Relaxed surfaces of Th3Ni4I (P-6m2)

Miller indices refer to the conventional cell with roughly a = 4.0 Å, c = 12.6 Å. A slab's termination, or an adsorbate's site, needn't be the most stable one. Unless it was free, the lattice is the bulk crystal's, which may come from another functional.

A (0001) slab (1 I, 4 Ni and 3 Th atoms), relaxed in r2SCAN+rVV10 with the first 4 atoms held:
8
Lattice="4.0856 0 0 -2.0428 3.5383 0 0 0 25.4523" pbc="T T F"
Th 0 0 11.392
Ni 2.043 1.179 13.433
Ni 0 2.359 13.396
Th 0 0 14.975
Th 0 0 7.919
Ni 2.043 1.179 9.439
Ni 0 2.359 9.435
I 0 2.359 17.346

A (11-22) slab (6 I, 24 Ni and 18 Th atoms), relaxed in r2SCAN+rVV10:
48
Lattice="7.0765 0 0 0 13.1504 0 0 0 27.5546" pbc="T T F"
Th 0.059 8.655 8.185
Ni 4.935 10.213 8.364
Ni 2.529 10.178 8.459
I 5.919 5.482 8.793
Th 0.077 11.927 9.081
Ni 2.212 0.597 9.435
Ni 4.62 0.536 9.465
Th 3.588 7.958 9.804
Th 6.983 2.053 10.142
Ni 1.249 9.471 10.336
Ni 5.898 9.457 10.386
I 2.334 4.708 10.779
Th 3.561 11.334 10.842
Ni 5.842 0.04 11.422
Ni 1.163 0.075 11.5
Th 0.003 7.177 11.727
Th 3.468 1.584 11.823
Ni 4.684 8.644 12.216
Ni 2.335 8.677 12.268
I 5.871 4.066 12.82
Th 0.029 10.631 12.86
Ni 2.349 12.589 13.422
Ni 4.668 12.654 13.396
Th 3.487 6.5 13.643
Th 7.025 0.939 13.912
Ni 5.887 8 14.133
Ni 1.13 7.935 14.159
I 2.332 3.373 14.735
Th 3.567 9.957 14.695
Ni 1.146 11.945 15.339
Ni 5.873 11.912 15.287
Th 7.006 5.854 15.731
Th 3.541 0.261 15.827
Ni 2.303 7.398 16.133
Ni 4.701 7.363 16.055
Th 0.023 9.255 16.713
I 5.873 2.73 16.776
Ni 2.36 11.131 17.169
Ni 4.787 11.118 17.218
Th 3.445 5.385 17.413
Th 0.05 12.631 17.751
Ni 5.75 6.842 18.12
Ni 1.082 6.902 18.09
Th 3.615 8.662 18.474
I 2.38 1.956 18.762
Ni 6.067 10.411 19.096
Ni 1.397 10.376 19.191
Th 3.597 11.933 19.37

A (0001) slab (2 I, 8 Ni and 6 Th atoms), relaxed in r2SCAN+rVV10:
16
Lattice="4.0856 0 0 0 7.0765 0 0 0 28.1196" pbc="T T F"
I 2.043 5.881 7.968
Th 2.043 3.615 10.508
Th 0 7.05 10.456
Ni 2.043 1.18 12.024
Ni 0 2.344 12.005
Ni 0 4.712 12.035
Ni 2.043 5.908 12.107
Th 0 7.051 14.049
Th 2.043 3.513 14.071
Ni 0 2.37 16.013
Ni 2.043 1.174 16.085
Ni 0 4.718 16.095
Ni 2.043 5.882 16.115
Th 0 0.077 17.612
Th 2.043 3.512 17.664
I 0 2.343 20.151

A (10-11) slab (3 I, 12 Ni and 9 Th atoms), relaxed in r2SCAN+rVV10 with the first 10 atoms held:
24
Lattice="4.0856 0 0 2.0428 12.9908 0 0 0 25.4469" pbc="T T F"
Ni 2.043 9.778 10.828
Th 2.043 2.483 11.214
Ni 4.086 0.642 11.919
Ni 4.086 9.421 11.953
Th 2.043 7.616 12.667
Ni 2.043 0.358 13.064
I 4.086 4.729 13.076
Th 2.043 11.063 13.643
Ni 4.086 8.815 14.232
Th 4.086 1.52 14.619
Th 4.086 3.081 7.967
Ni 2.043 1.61 8.467
Ni 2.043 10.607 8.667
I 2.043 5.71 9.389
Th 4.086 8.728 9.352
Ni 4.086 1.14 9.62
Th 4.086 12.065 10.229
Ni 2.043 8.406 15.313
Ni 4.086 12.588 15.308
Th 4.086 6.698 16.16
Ni 2.043 11.912 16.234
I 2.043 3.83 16.468
Th 4.086 10.116 16.871
Ni 2.044 8.097 17.592
